Relaxed structures: P21/m MoTe2(001) on I4/mmm Ba2ZnN2(101)

4 cells of MoTe2(001) on 3 of Ba2ZnN2(101), with [120] along [1-3-1]; the film is strained by −1.8% and −3.0% in the plane and +3.8% along its normal. The learned potential PET-MAD placed the film on the substrate, for up to three pairs of terminations. DFT then relaxed up to 6 Å on each side of the interface, with the rest of the substrate held and the rest of the film rigid, and the same atoms of each slab alone.

The interface (36 Ba, 16 Mo, 36 N, 32 Te and 18 Zn atoms), relaxed in r2SCAN+rVV10:
138
Lattice="-6.2187 -6.7816 0 6.2187 -6.7816 0 0 0 50.4" pbc="T T F"
Ba 0.001 -11.076 6.905
Ba -2.072 -4.295 6.905
Ba 2.074 -4.295 6.905
N -4.145 -8.845 8.067
N 0.001 -8.845 8.067
N 4.147 -8.845 8.067
Zn -4.145 -7.046 8.088
Zn 0 -7.046 8.088
Zn 4.146 -7.046 8.088
N -4.146 -5.219 8.371
N -0.001 -5.219 8.371
N 4.145 -5.219 8.371
Ba -2.073 -9.565 9.593
Ba 2.073 -9.565 9.593
Ba 0 -2.784 9.593
Ba 0 -12.622 10.74
Ba -2.073 -5.84 10.74
Ba 2.072 -5.84 10.74
N -0.005 -10.265 11.67
N -2.078 -3.483 11.67
N 2.068 -3.483 11.67
Zn -4.146 -8.495 12.116
Zn 0 -8.495 12.116
Zn 4.146 -8.494 12.116
N -4.146 -6.758 12.673
N 0 -6.758 12.673
N 4.146 -6.757 12.673
Ba -2.073 -11.038 13.476
Ba 2.073 -11.038 13.476
Ba 0 -4.256 13.476
Ba -2.073 -7.218 14.702
Ba 2.073 -7.218 14.702
Ba 0 -0.437 14.702
N 0 -11.499 15.505
N -2.073 -4.717 15.505
N 2.073 -4.717 15.505
Zn 0 -9.762 16.063
Zn -2.073 -2.98 16.063
Zn 2.073 -2.98 16.063
N -4.146 -8.025 16.62
N 0 -8.025 16.62
N 4.146 -8.025 16.62
Ba -4.146 -5.524 17.423
Ba 0 -5.524 17.423
Ba 4.146 -5.523 17.423
Ba -2.073 -8.485 18.65
Ba 2.073 -8.485 18.65
Ba 0 -1.704 18.65
N 0 -12.766 19.453
N -2.073 -5.984 19.453
N 2.073 -5.984 19.453
Zn 0 -11.029 20.01
Zn -2.073 -4.247 20.01
Zn 2.073 -4.247 20.01
N 0 -9.292 20.568
N -2.073 -2.51 20.568
N 2.073 -2.51 20.568
Ba -4.146 -6.791 21.371
Ba 0 -6.791 21.371
Ba 4.146 -6.791 21.371
Ba -2.073 -9.753 22.597
Ba 2.073 -9.753 22.597
Ba 0 -2.971 22.597
N -2.073 -7.251 23.4
N 2.073 -7.251 23.4
N 0 -0.47 23.4
Zn 0 -12.296 23.958
Zn -2.073 -5.514 23.958
Zn 2.073 -5.514 23.958
N 0.001 -10.53 24.379
N -2.072 -3.743 24.37
N 2.073 -3.748 24.378
Ba -4.143 -8.135 25.397
Ba -0.002 -8.136 25.398
Ba 4.146 -8.114 25.352
Ba -2.073 -11.178 26.505
Ba 2.057 -11.178 26.472
Ba 0.016 -4.398 26.466
N -2.075 -8.775 27.637
N 2.051 -8.75 27.595
N 0.024 -1.966 27.588
Zn -2.074 -6.962 27.946
N -2.072 -5.168 27.892
Zn 0.013 -0.157 27.949
N 0.006 -11.926 27.958
Zn 2.059 -6.94 27.951
N 2.066 -5.145 27.954
Ba -2.067 -2.848 29.086
Ba 0 -9.67 29.243
Ba 2.065 -2.888 29.239
Te -2.104 -7.944 32.138
Te 4.118 -4.547 32.14
Te 4.106 -7.917 32.193
Te -2.111 -4.568 32.192
Te 0.954 -6.255 32.703
Te -5.261 -6.237 32.705
Te 0.924 -2.853 32.738
Te 0.969 -9.634 32.76
Mo -1.467 -9.635 34.135
Mo -1.456 -6.279 34.139
Mo 4.765 -6.213 34.142
Mo -1.466 -2.849 34.159
Mo -3.737 -7.938 34.291
Mo 2.488 -7.929 34.325
Mo -3.73 -4.557 34.324
Mo 2.479 -4.556 34.289
Te 0.069 -11.323 35.741
Te 0.067 -7.948 35.741
Te 0.068 -4.562 35.724
Te 0.07 -1.145 35.727
Te -3.094 -9.638 36.277
Te 3.143 -9.635 36.31
Te -3.077 -6.262 36.293
Te 3.14 -6.228 36.295
Te 0.395 -13.031 39.413
Te 0.395 -9.64 39.413
Te 0.395 -6.249 39.413
Te 0.395 -2.859 39.413
Te -2.701 -7.95 39.99
Te 3.517 -7.95 39.99
Te -2.701 -4.559 39.99
Te 3.517 -4.559 39.99
Mo -0.272 -11.338 41.398
Mo -0.272 -7.947 41.398
Mo -0.272 -4.556 41.398
Mo -0.272 -1.165 41.398
Mo 1.978 -9.648 41.6
Mo -4.241 -6.257 41.6
Mo 1.978 -6.257 41.6
Mo 1.978 -2.866 41.6
Te -1.814 -9.648 43.026
Te -1.814 -6.257 43.026
Te 4.405 -6.257 43.026
Te -1.814 -2.866 43.026
Te 1.309 -11.342 43.58
Te -4.91 -7.951 43.58
Te 1.309 -7.951 43.58
Te 1.309 -4.56 43.58

The strained slab of P21/m MoTe2(001) alone (16 Mo and 32 Te atoms), relaxed in r2SCAN+rVV10:
48
Lattice="-6.2187 -6.7816 0 6.2187 -6.7816 0 0 0 25.6" pbc="T T F"
Te -2.077 -7.953 7.118
Te 4.141 -7.953 7.118
Te -2.078 -4.562 7.118
Te 4.141 -4.562 7.118
Te 0.979 -9.647 7.671
Te -5.24 -6.257 7.671
Te 0.979 -6.257 7.671
Te 0.979 -2.866 7.671
Mo -1.431 -9.649 9.093
Mo -1.431 -6.258 9.093
Mo 4.788 -6.258 9.093
Mo -1.431 -2.868 9.093
Mo -3.704 -7.95 9.275
Mo 2.514 -7.95 9.275
Mo -3.704 -4.559 9.275
Mo 2.515 -4.559 9.275
Te 0.098 -11.342 10.687
Te 0.098 -7.951 10.687
Te 0.098 -4.56 10.687
Te 0.098 -1.17 10.687
Te -3.053 -9.647 11.252
Te 3.166 -9.647 11.252
Te -3.053 -6.256 11.252
Te 3.166 -6.256 11.252
Te 0.67 -9.633 14.311
Te -5.549 -6.242 14.311
Te 0.67 -6.242 14.311
Te 0.67 -2.852 14.311
Te -2.427 -7.943 14.888
Te 3.792 -7.943 14.888
Te -2.427 -4.552 14.888
Te 3.792 -4.552 14.888
Mo 0.003 -11.331 16.296
Mo 0.003 -7.94 16.296
Mo 0.003 -4.549 16.296
Mo 0.003 -1.158 16.296
Mo 2.253 -9.64 16.499
Mo -3.966 -6.25 16.499
Mo 2.253 -6.25 16.499
Mo 2.253 -2.859 16.499
Te -1.539 -9.64 17.924
Te -1.539 -6.25 17.924
Te 4.68 -6.25 17.924
Te -1.539 -2.859 17.924
Te 1.584 -11.335 18.478
Te -4.635 -7.944 18.478
Te 1.584 -7.944 18.478
Te 1.584 -4.553 18.478

The interface (36 Ba, 16 Mo, 36 N, 32 Te and 18 Zn atoms), relaxed in r2SCAN+rVV10:
138
Lattice="-6.2187 -6.7816 0 6.2187 -6.7816 0 0 0 50.4" pbc="T T F"
Ba 0.001 -11.076 6.901
Ba -2.072 -4.295 6.901
Ba 2.074 -4.295 6.901
N -4.145 -8.845 8.062
N 0.001 -8.845 8.062
N 4.147 -8.845 8.062
Zn -4.145 -7.046 8.083
Zn 0 -7.046 8.083
Zn 4.146 -7.046 8.083
N -4.146 -5.219 8.367
N -0.001 -5.219 8.367
N 4.145 -5.219 8.367
Ba -2.073 -9.565 9.588
Ba 2.073 -9.565 9.588
Ba 0 -2.784 9.588
Ba 0 -12.622 10.735
Ba -2.073 -5.84 10.735
Ba 2.072 -5.84 10.735
N -0.005 -10.265 11.666
N -2.078 -3.483 11.666
N 2.068 -3.483 11.666
Zn -4.146 -8.495 12.111
Zn 0 -8.495 12.111
Zn 4.146 -8.494 12.111
N -4.146 -6.758 12.668
N 0 -6.758 12.668
N 4.146 -6.757 12.668
Ba -2.073 -11.038 13.471
Ba 2.073 -11.038 13.471
Ba 0 -4.256 13.471
Ba -2.073 -7.218 14.697
Ba 2.073 -7.218 14.697
Ba 0 -0.437 14.697
N 0 -11.499 15.5
N -2.073 -4.717 15.5
N 2.073 -4.717 15.5
Zn 0 -9.762 16.058
Zn -2.073 -2.98 16.058
Zn 2.073 -2.98 16.058
N -4.146 -8.025 16.616
N 0 -8.025 16.616
N 4.146 -8.025 16.616
Ba -4.146 -5.524 17.419
Ba 0 -5.524 17.419
Ba 4.146 -5.523 17.419
Ba -2.073 -8.485 18.645
Ba 2.073 -8.485 18.645
Ba 0 -1.704 18.645
N 0 -12.766 19.448
N -2.073 -5.984 19.448
N 2.073 -5.984 19.448
Zn 0 -11.029 20.005
Zn -2.073 -4.247 20.005
Zn 2.073 -4.247 20.005
N 0 -9.292 20.563
N -2.073 -2.51 20.563
N 2.073 -2.51 20.563
Ba -4.146 -6.791 21.366
Ba 0 -6.791 21.366
Ba 4.146 -6.791 21.366
Ba -2.073 -9.753 22.592
Ba 2.073 -9.753 22.592
Ba 0 -2.971 22.592
N -2.073 -7.251 23.395
N 2.073 -7.251 23.395
N 0 -0.47 23.395
Zn 0 -12.296 23.953
Zn -2.073 -5.514 23.953
Zn 2.073 -5.514 23.953
N 0 -10.524 24.365
N -2.073 -3.748 24.373
N 2.074 -3.748 24.373
Ba 0 -8.115 25.346
Ba -4.149 -8.136 25.392
Ba 4.148 -8.136 25.392
Ba -2.089 -11.179 26.464
Ba 2.089 -11.179 26.467
Ba -0.001 -4.396 26.501
N -2.096 -8.746 27.587
N 2.096 -8.747 27.588
N 0 -1.992 27.632
N 0 -11.948 27.889
Zn -2.086 -6.937 27.946
Zn 2.087 -6.938 27.945
Zn 0 -0.179 27.941
N -2.079 -5.142 27.955
N 2.08 -5.143 27.951
Ba -0.002 -9.629 29.08
Ba -2.076 -2.886 29.235
Ba 2.077 -2.886 29.234
Te -0.015 -4.55 32.137
Te -0.012 -1.164 32.132
Te -0.009 -11.35 32.188
Te -0.009 -7.919 32.189
Te -3.039 -9.637 32.736
Te 3.149 -6.258 32.698
Te -3.072 -6.239 32.7
Te 3.135 -9.636 32.751
Mo 5.558 -6.281 34.136
Mo -0.663 -6.217 34.14
Mo -0.649 -2.854 34.13
Mo -0.65 -9.633 34.158
Mo 1.614 -11.338 34.315
Mo -4.598 -7.939 34.284
Mo 1.615 -7.933 34.317
Mo 1.624 -4.559 34.283
Te -2.19 -7.929 35.725
Te 4.033 -7.95 35.736
Te 4.032 -4.564 35.722
Te -2.188 -4.543 35.736
Te 0.969 -9.636 36.304
Te -5.249 -6.262 36.287
Te 0.971 -6.23 36.289
Te 0.985 -2.858 36.271
Te -1.76 -9.647 39.41
Te -1.76 -6.256 39.41
Te 4.459 -6.256 39.41
Te -1.76 -2.865 39.41
Te 1.339 -11.341 39.98
Te -4.879 -7.95 39.98
Te 1.339 -7.95 39.98
Te 1.339 -4.559 39.98
Mo -1.091 -11.343 41.394
Mo -1.09 -7.952 41.394
Mo 5.128 -7.952 41.394
Mo -1.09 -4.561 41.394
Mo -3.343 -9.644 41.591
Mo 2.875 -9.644 41.591
Mo -3.343 -6.253 41.591
Mo 2.876 -6.253 41.591
Te 0.447 -13.035 43.024
Te 0.447 -9.644 43.024
Te 0.447 -6.254 43.024
Te 0.447 -2.863 43.024
Te -2.677 -7.948 43.57
Te 3.542 -7.948 43.57
Te -2.677 -4.557 43.57
Te 3.542 -4.557 43.57

The strained slab of P21/m MoTe2(001) alone (16 Mo and 32 Te atoms), relaxed in r2SCAN+rVV10:
48
Lattice="-6.2187 -6.7816 0 6.2187 -6.7816 0 0 0 25.6" pbc="T T F"
Te 0.037 -11.342 7.105
Te 0.037 -7.951 7.104
Te 0.037 -4.56 7.104
Te 0.037 -1.17 7.105
Te -3.011 -9.646 7.657
Te 3.207 -9.647 7.657
Te -3.011 -6.256 7.656
Te 3.207 -6.256 7.656
Mo -0.603 -9.647 9.087
Mo -0.603 -6.256 9.087
Mo 5.615 -6.256 9.087
Mo -0.603 -2.865 9.087
Mo 1.664 -11.341 9.255
Mo -4.554 -7.949 9.255
Mo 1.665 -7.949 9.254
Mo 1.665 -4.56 9.254
Te 4.074 -7.95 10.677
Te -2.144 -7.95 10.677
Te -2.144 -4.559 10.677
Te 4.074 -4.559 10.677
Te 1.034 -9.646 11.24
Te -5.186 -6.255 11.24
Te 1.034 -6.255 11.24
Te 1.034 -2.864 11.239
Te -1.538 -9.641 14.32
Te -1.538 -6.25 14.32
Te 4.68 -6.25 14.32
Te -1.538 -2.86 14.32
Te 1.561 -11.335 14.89
Te -4.658 -7.944 14.89
Te 1.561 -7.944 14.89
Te 1.561 -4.553 14.89
Mo -0.869 -11.337 16.304
Mo -0.869 -7.947 16.304
Mo -0.869 -4.556 16.304
Mo -0.869 -1.165 16.304
Mo -3.122 -9.638 16.501
Mo 3.097 -9.638 16.501
Mo -3.122 -6.247 16.501
Mo 3.097 -6.247 16.501
Te 0.668 -9.639 17.934
Te -5.55 -6.248 17.934
Te 0.668 -6.248 17.934
Te 0.668 -2.857 17.934
Te -2.456 -7.942 18.48
Te 3.763 -7.942 18.48
Te -2.456 -4.551 18.48
Te 3.763 -4.551 18.48
